Relaxed structures from a DFT study of interstitial Cl at the 90° Shockley partial in Si (Fd-3m)

They can include metastable forms and reference structures, such as a clean host or a free molecule. Learned potentials proposed many of the starting structures, and made any amorphous part.

The defect in the dipole's cell (ClSi576, charge -3), relaxed in r2SCAN:
577
Lattice="18.8602 -18.9094 0.0129 21.0645 18.9094 -0.0214 0 0 15.3992" pbc="T T T"
Si 19.657 -16.146 0.026
Si 21.842 -15.34 0.024
Si 15.074 -13.001 0.017
Si 21.744 -12.982 0.016
Si 17.292 -12.205 0.02
Si 23.927 -12.148 0.014
Si 10.538 -9.886 0.014
Si 17.249 -9.844 0.015
Si 23.895 -9.805 0.009
Si 19.47 -9.056 0.013
Si 19.484 -6.7 0.015
Si 8.26 -5.887 0.009
Si 15.046 -5.907 0.007
Si 21.704 -5.907 0.013
Si 28.335 -5.898 0.009
Si 21.781 -3.554 0.018
Si 8.19 -3.512 0
Si 15.144 -3.544 0.008
Si 28.386 -3.546 0.032
Si 3.69 -2.756 0.023
Si 17.406 -2.762 0.008
Si 23.999 -2.759 0.018
Si 17.707 -0.415 0.016
Si 36.805 -0.406 0.007
Si 19.927 0.405 0.006
Si 26.302 0.387 0.039
Si 20.253 2.749 0.011
Si 34.039 2.699 0.022
Si 7.348 2.798 0.003
Si 13.751 2.889 0.017
Si 36.242 3.546 0.012
Si 15.961 3.598 0.007
Si 22.494 3.554 0.011
Si 29.354 5.781 -0.005
Si 16.023 5.935 0.006
Si 22.62 5.909 0.006
Si 31.598 6.62 -0.008
Si 18.233 6.71 0.003
Si 24.861 6.685 0.006
Si 24.896 9.049 0.002
Si 18.253 9.057 0.003
Si 13.854 9.837 0.01
Si 27.132 9.824 0.007
Si 20.461 9.851 -0.002
Si 13.831 12.173 0.031
Si 20.427 12.206 -0.003
Si 27.107 12.2 -0.001
Si 16.032 12.944 -0.012
Si 22.638 12.996 -0.004
Si 22.546 15.354 -0.003
Si 18.128 16.135 -0.002
Si 30.613 -2.817 0.093
Si 3.383 -0.393 0.094
Si 24.113 -0.402 0.063
Si 1.131 0.404 0.054
Si 7.637 0.433 0.074
Si 13.344 0.607 0.263
Si 31.218 -0.574 0.529
Si 11.135 0.619 1.259
Si 33.35 -0.606 1.681
Si 11.712 -3.437 1.807
Si 10.584 2.873 1.76
Si 18.425 -12.988 1.943
Si 25.028 -12.95 1.924
Si 13.887 -12.269 1.938
Si 20.63 -12.194 1.94
Si 13.879 -9.878 1.93
Si 20.587 -9.839 1.935
Si 27.184 -9.805 1.904
Si 9.424 -9.054 1.939
Si 16.114 -9.073 1.941
Si 29.402 -9.079 1.917
Si 22.794 -9.034 1.935
Si 29.393 -6.757 1.919
Si 9.43 -6.651 1.929
Si 16.14 -6.7 1.944
Si 22.809 -6.684 1.934
Si 18.379 -5.915 1.942
Si 25.024 -5.898 1.924
Si 11.674 -5.836 1.871
Si 18.471 -3.555 1.948
Si 25.095 -3.546 1.928
Si 33.754 -2.896 1.926
Si 20.706 -2.753 1.946
Si 27.312 -2.771 1.946
Si 14.038 -2.71 1.912
Si 27.52 -0.414 1.864
Si 16.972 2.748 1.938
Si 4.088 2.765 1.94
Si 23.583 2.754 1.937
Si 32.726 3.366 1.923
Si 19.192 3.55 1.939
Si 25.877 3.512 1.93
Si 6.237 3.616 1.909
Si 12.72 3.732 1.921
Si 32.712 5.782 1.916
Si 19.303 5.904 1.931
Si 25.977 5.879 1.927
Si 12.741 6.042 1.925
Si 28.247 6.609 1.937
Si 14.958 6.74 1.928
Si 21.525 6.704 1.931
Si 8.346 6.78 1.861
Si 28.266 9.011 1.926
Si 14.957 9.069 1.932
Si 21.56 9.062 1.927
Si 17.159 9.849 1.928
Si 23.785 9.85 1.926
Si 17.123 12.192 1.928
Si 23.761 12.213 1.925
Si 19.317 12.989 1.925
Si 25.985 13.008 1.925
Si 19.225 15.339 1.923
Si 21.411 16.143 1.923
Si 21.127 18.505 1.947
Si 16.341 -16.148 1.952
Si 18.538 -15.344 1.952
Si 31.591 -5.998 1.99
Si 31.569 -3.672 2.032
Si 4.842 -3.535 1.952
Si 7.065 -2.706 1.959
Si 14.521 -0.383 2.009
Si 20.904 -0.398 1.973
Si 4.501 0.418 2.015
Si 16.73 0.397 1.968
Si 23.114 0.427 1.979
Si 37.769 0.407 1.954
Si 30.364 2.628 1.989
Si 6.81 -0.336 2.114
Si 29.776 0.317 2.162
Si 11.236 -0.346 3.463
Si 34.281 0.33 3.7
Si 9.477 3.692 3.696
Si 26.081 -9.057 3.837
Si 12.763 -9.045 3.847
Si 26.074 -6.729 3.847
Si 12.777 -6.649 3.826
Si 28.291 -6.027 3.841
Si 28.305 -3.719 3.844
Si 10.656 -2.653 3.754
Si 24.246 -0.393 3.843
Si 36.589 -0.414 3.798
Si 26.477 0.373 3.793
Si 33.984 2.692 3.827
Si 13.693 2.783 3.829
Si 36.209 3.523 3.839
Si 9.454 6.018 3.764
Si 31.6 6.619 3.85
Si 24.87 6.695 3.849
Si 11.648 6.781 3.847
Si 11.638 9.102 3.849
Si 24.912 9.065 3.847
Si 27.152 9.854 3.845
Si 27.15 12.245 3.842
Si 22.626 12.988 3.849
Si 22.528 15.344 3.849
Si 18.111 16.146 3.842
Si 19.657 -16.147 3.878
Si 21.841 -15.339 3.875
Si 15.058 -13.021 3.859
Si 21.736 -12.989 3.865
Si 17.281 -12.22 3.863
Si 23.926 -12.186 3.859
Si 10.539 -9.887 3.86
Si 17.248 -9.856 3.861
Si 23.882 -9.843 3.856
Si 19.471 -9.062 3.86
Si 19.495 -6.703 3.859
Si 15.03 -5.883 3.867
Si 21.716 -5.899 3.858
Si 8.322 -5.812 3.863
Si 34.815 -3.606 3.883
Si 15.1 -3.508 3.876
Si 21.806 -3.545 3.857
Si 8.315 -3.396 3.855
Si 3.665 -2.766 3.869
Si 17.379 -2.75 3.876
Si 24.03 -2.747 3.851
Si 3.352 -0.404 3.884
Si 17.663 -0.402 3.949
Si 1.121 0.405 3.875
Si 13.428 0.423 3.901
Si 19.899 0.407 3.922
Si 20.259 2.749 3.866
Si 26.966 2.7 3.872
Si 7.306 2.899 3.86
Si 29.307 3.414 3.94
Si 15.911 3.549 3.857
Si 22.501 3.56 3.861
Si 29.348 5.81 3.896
Si 16.003 5.9 3.851
Si 22.626 5.916 3.855
Si 18.215 6.693 3.855
Si 18.241 9.044 3.852
Si 13.859 9.821 3.862
Si 20.451 9.843 3.853
Si 13.838 12.144 3.881
Si 20.417 12.198 3.852
Si 16.02 12.962 3.859
Si 30.449 -2.871 3.965
Si 7.723 0.609 4.127
Si 29.872 -0.614 4.389
Si 9.922 0.612 5.129
Si 27.688 -0.602 5.524
Si 10.455 2.859 5.628
Si 11.701 -3.446 5.74
Si 33.43 -0.415 5.736
Si 37.67 0.384 5.749
Si 8.358 6.759 5.714
Si 16.294 -16.165 5.794
Si 18.505 -15.363 5.796
Si 18.408 -13.003 5.792
Si 25.026 -12.936 5.797
Si 13.929 -12.222 5.785
Si 20.617 -12.207 5.79
Si 20.576 -9.851 5.787
Si 13.901 -9.847 5.771
Si 27.189 -9.817 5.758
Si 9.425 -9.058 5.787
Si 16.133 -9.059 5.783
Si 22.782 -9.051 5.78
Si 29.396 -9.056 5.786
Si 9.43 -6.659 5.785
Si 16.159 -6.694 5.781
Si 22.796 -6.704 5.782
Si 29.385 -6.734 5.789
Si 31.595 -6 5.811
Si 18.397 -5.911 5.784
Si 25.006 -5.927 5.773
Si 11.669 -5.843 5.763
Si 31.562 -3.678 5.845
Si 4.83 -3.554 5.781
Si 18.498 -3.555 5.784
Si 25.06 -3.589 5.775
Si 27.275 -2.885 5.754
Si 33.69 -2.783 5.78
Si 7.037 -2.711 5.772
Si 13.997 -2.703 5.823
Si 20.74 -2.747 5.785
Si 21.028 -0.401 5.801
Si 4.346 0.412 5.824
Si 23.261 0.414 5.79
Si 16.956 2.746 5.789
Si 30.618 2.67 5.841
Si 4.091 2.776 5.785
Si 23.59 2.759 5.783
Si 19.186 3.548 5.786
Si 25.86 3.533 5.779
Si 32.85 3.487 5.786
Si 6.245 3.638 5.802
Si 12.668 3.59 5.756
Si 12.707 5.937 5.761
Si 19.301 5.904 5.78
Si 25.971 5.896 5.777
Si 32.775 5.861 5.772
Si 14.926 6.689 5.774
Si 21.525 6.7 5.78
Si 28.224 6.665 5.791
Si 14.944 9.025 5.778
Si 28.256 9.045 5.777
Si 21.56 9.056 5.776
Si 17.146 9.828 5.777
Si 23.786 9.84 5.774
Si 17.116 12.173 5.778
Si 23.757 12.202 5.77
Si 19.305 12.995 5.773
Si 25.979 12.99 5.768
Si 19.214 15.353 5.774
Si 21.406 16.149 5.773
Si 21.094 18.511 5.763
Si 6.547 -0.373 5.883
Si 16.546 0.409 5.863
Si 14.24 -0.341 5.955
Si 31.208 0.353 6.01
Si 9.822 -0.37 7.313
Si 10.41 -2.682 7.598
Si 26.743 0.339 7.555
Si 9.472 3.684 7.588
Si 9.444 6.009 7.641
Si 19.651 -16.149 7.718
Si 21.836 -15.344 7.72
Si 15.061 -13.016 7.716
Si 21.739 -12.987 7.714
Si 17.283 -12.212 7.718
Si 23.922 -12.154 7.712
Si 10.543 -9.88 7.715
Si 17.249 -9.846 7.714
Si 23.888 -9.813 7.708
Si 12.773 -9.064 7.698
Si 19.473 -9.053 7.713
Si 26.094 -9.03 7.684
Si 12.8 -6.681 7.675
Si 19.498 -6.693 7.713
Si 26.105 -6.692 7.697
Si 8.261 -5.888 7.709
Si 15.048 -5.906 7.706
Si 21.724 -5.894 7.71
Si 28.317 -5.935 7.712
Si 28.355 -3.597 7.707
Si 34.789 -3.593 7.7
Si 8.191 -3.512 7.7
Si 15.147 -3.542 7.707
Si 21.82 -3.535 7.711
Si 3.69 -2.758 7.719
Si 17.409 -2.759 7.707
Si 24.054 -2.737 7.701
Si 17.715 -0.413 7.714
Si 24.415 -0.395 7.652
Si 36.658 -0.403 7.707
Si 34.396 0.31 7.748
Si 1.116 0.4 7.724
Si 19.941 0.405 7.698
Si 20.262 2.749 7.709
Si 27.012 2.698 7.663
Si 34.001 2.669 7.717
Si 7.348 2.796 7.703
Si 13.747 2.892 7.719
Si 29.321 3.441 7.7
Si 36.209 3.526 7.707
Si 15.957 3.603 7.709
Si 22.507 3.553 7.71
Si 29.355 5.829 7.698
Si 16.02 5.939 7.706
Si 22.624 5.909 7.706
Si 31.605 6.629 7.698
Si 18.23 6.714 7.704
Si 24.866 6.682 7.707
Si 11.648 6.754 7.682
Si 24.899 9.048 7.703
Si 11.638 9.08 7.69
Si 18.251 9.06 7.702
Si 13.858 9.808 7.699
Si 27.133 9.825 7.709
Si 20.459 9.855 7.699
Si 13.836 12.131 7.708
Si 20.425 12.21 7.695
Si 27.108 12.201 7.7
Si 16.012 12.971 7.691
Si 22.636 12.997 7.695
Si 22.545 15.355 7.693
Si 18.098 16.148 7.696
Si 30.567 -2.879 7.799
Si 3.374 -0.396 7.776
Si 7.64 0.432 7.773
Si 13.334 0.61 7.967
Si 31.045 -0.609 8.142
Si 11.131 0.621 8.964
Si 11.713 -3.436 9.507
Si 10.581 2.875 9.463
Si 16.338 -16.149 9.637
Si 18.534 -15.343 9.643
Si 18.426 -12.988 9.639
Si 25.025 -12.951 9.624
Si 13.89 -12.268 9.639
Si 20.631 -12.192 9.637
Si 13.882 -9.877 9.63
Si 20.591 -9.836 9.634
Si 27.177 -9.808 9.607
Si 9.427 -9.052 9.641
Si 16.118 -9.071 9.64
Si 29.39 -9.076 9.629
Si 22.798 -9.029 9.635
Si 29.379 -6.754 9.636
Si 16.146 -6.696 9.641
Si 22.818 -6.679 9.635
Si 9.431 -6.65 9.63
Si 18.387 -5.91 9.637
Si 25.034 -5.89 9.626
Si 11.675 -5.835 9.57
Si 4.841 -3.534 9.649
Si 18.487 -3.549 9.641
Si 25.113 -3.538 9.628
Si 33.702 -2.863 9.642
Si 27.335 -2.771 9.635
Si 14.038 -2.709 9.609
Si 20.729 -2.747 9.631
Si 33.104 -0.59 9.618
Si 20.999 -0.397 9.616
Si 27.587 -0.424 9.604
Si 23.256 0.404 9.565
Si 37.766 0.407 9.596
Si 23.615 2.746 9.625
Si 4.084 2.764 9.635
Si 16.972 2.751 9.636
Si 32.736 3.367 9.629
Si 25.911 3.493 9.619
Si 6.233 3.615 9.607
Si 19.194 3.55 9.633
Si 12.717 3.733 9.623
Si 32.717 5.781 9.623
Si 19.304 5.903 9.628
Si 25.99 5.867 9.621
Si 12.739 6.043 9.629
Si 28.252 6.619 9.649
Si 14.956 6.741 9.631
Si 21.526 6.703 9.628
Si 8.341 6.778 9.563
Si 28.267 9.017 9.633
Si 14.957 9.069 9.635
Si 21.56 9.062 9.625
Si 23.785 9.849 9.625
Si 17.156 9.854 9.624
Si 17.118 12.197 9.618
Si 23.76 12.213 9.623
Si 19.313 12.995 9.619
Si 25.984 13.008 9.625
Si 19.218 15.345 9.612
Si 21.406 16.146 9.614
Si 21.122 18.507 9.613
Si 31.599 -6.077 9.661
Si 31.579 -3.784 9.692
Si 7.064 -2.706 9.658
Si 14.52 -0.382 9.704
Si 4.495 0.417 9.702
Si 16.727 0.4 9.659
Si 30.378 2.651 9.664
Si 6.805 -0.336 9.809
Si 29.79 0.355 9.811
Si 11.235 -0.346 11.165
Si 31.154 -0.587 11.437
Si 34.463 0.34 11.38
Si 9.474 3.694 11.398
Si 12.766 -9.043 11.546
Si 26.098 -9.024 11.539
Si 12.78 -6.646 11.524
Si 24.032 -2.751 11.548
Si 10.656 -2.653 11.454
Si 24.217 -0.395 11.528
Si 36.717 -0.39 11.508
Si 1.123 0.408 11.55
Si 26.433 0.399 11.461
Si 34.019 2.684 11.526
Si 13.693 2.781 11.527
Si 22.509 3.547 11.545
Si 36.227 3.528 11.534
Si 22.63 5.907 11.547
Si 9.454 6.02 11.465
Si 24.875 6.686 11.541
Si 11.647 6.785 11.55
Si 18.242 9.042 11.546
Si 24.913 9.059 11.543
Si 20.45 9.843 11.55
Si 27.152 9.853 11.549
Si 20.417 12.199 11.545
Si 27.149 12.245 11.545
Si 22.625 12.989 11.545
Si 22.527 15.346 11.541
Si 18.124 16.156 11.536
Si 19.658 -16.141 11.571
Si 21.843 -15.333 11.572
Si 15.072 -13.018 11.558
Si 21.742 -12.98 11.563
Si 17.29 -12.214 11.562
Si 23.934 -12.172 11.558
Si 10.542 -9.886 11.562
Si 17.253 -9.851 11.559
Si 23.896 -9.823 11.556
Si 19.475 -9.058 11.558
Si 19.496 -6.7 11.557
Si 26.109 -6.684 11.553
Si 15.033 -5.88 11.563
Si 21.717 -5.898 11.556
Si 28.326 -5.925 11.559
Si 8.321 -5.811 11.563
Si 28.374 -3.581 11.562
Si 34.823 -3.601 11.561
Si 15.105 -3.506 11.57
Si 21.807 -3.544 11.554
Si 8.314 -3.395 11.555
Si 3.664 -2.764 11.565
Si 30.586 -2.847 11.592
Si 17.386 -2.749 11.565
Si 3.351 -0.401 11.573
Si 17.689 -0.402 11.62
Si 13.429 0.422 11.599
Si 19.938 0.401 11.568
Si 20.266 2.747 11.555
Si 26.985 2.71 11.588
Si 7.302 2.9 11.559
Si 29.346 3.393 11.647
Si 15.911 3.551 11.557
Si 29.361 5.797 11.6
Si 16.001 5.904 11.555
Si 31.608 6.621 11.554
Si 18.216 6.691 11.551
Si 11.639 9.107 11.554
Si 13.862 9.824 11.569
Si 13.846 12.147 11.584
Si 16.028 12.967 11.551
Si 7.715 0.609 11.825
Si 9.916 0.611 12.828
Si 10.454 2.858 13.327
Si 11.703 -3.446 13.438
Si 33.687 -0.408 13.432
Si 37.779 0.405 13.449
Si 8.361 6.769 13.413
Si 16.317 -16.155 13.492
Si 18.521 -15.354 13.498
Si 18.417 -12.997 13.492
Si 25.029 -12.93 13.496
Si 13.945 -12.211 13.482
Si 20.623 -12.203 13.49
Si 13.907 -9.84 13.47
Si 20.576 -9.849 13.487
Si 27.196 -9.804 13.457
Si 9.423 -9.06 13.487
Si 16.137 -9.054 13.482
Si 22.782 -9.052 13.481
Si 29.401 -9.031 13.484
Si 9.429 -6.659 13.485
Si 16.158 -6.69 13.479
Si 22.784 -6.709 13.484
Si 29.404 -6.701 13.488
Si 31.615 -5.965 13.515
Si 18.395 -5.91 13.481
Si 24.993 -5.937 13.478
Si 11.669 -5.843 13.462
Si 4.826 -3.551 13.481
Si 18.492 -3.555 13.48
Si 25.028 -3.606 13.487
Si 31.605 -3.637 13.533
Si 27.242 -2.898 13.488
Si 20.73 -2.75 13.48
Si 33.757 -2.785 13.481
Si 7.034 -2.709 13.471
Si 14.001 -2.703 13.52
Si 27.021 -0.594 13.464
Si 20.988 -0.401 13.486
Si 4.334 0.413 13.525
Si 16.566 0.405 13.547
Si 23.2 0.418 13.476
Si 30.707 2.639 13.523
Si 16.96 2.743 13.484
Si 4.089 2.78 13.485
Si 23.574 2.757 13.482
Si 19.19 3.542 13.478
Si 25.844 3.533 13.479
Si 32.901 3.506 13.478
Si 6.244 3.642 13.502
Si 12.668 3.586 13.454
Si 12.709 5.934 13.459
Si 19.303 5.9 13.476
Si 25.968 5.894 13.477
Si 32.795 5.875 13.474
Si 28.228 6.647 13.493
Si 14.925 6.695 13.48
Si 21.528 6.694 13.473
Si 14.942 9.036 13.489
Si 28.258 9.033 13.479
Si 21.56 9.053 13.472
Si 17.15 9.821 13.473
Si 23.785 9.837 13.47
Si 17.125 12.163 13.466
Si 23.755 12.201 13.467
Si 19.313 12.991 13.471
Si 25.977 12.992 13.468
Si 19.225 15.347 13.464
Si 21.416 16.149 13.471
Si 21.162 18.518 13.472
Si 6.539 -0.371 13.584
Si 14.254 -0.342 13.646
Si 31.493 0.337 13.629
Cl 28.918 0.161 13.912
Si 9.819 -0.371 15.012
Si 10.41 -2.682 15.297
Si 9.472 3.686 15.286
Si 9.447 6.011 15.339
Si 12.77 -9.068 15.396
Si 26.103 -9.017 15.383
Si 12.797 -6.684 15.375
Si 26.118 -6.674 15.398
Si 34.829 -3.632 15.388
Si 34.614 0.378 15.386
Si 26.951 2.692 15.379
Si 29.325 3.369 15.385
Si 11.651 6.755 15.377
Si 11.644 9.081 15.379
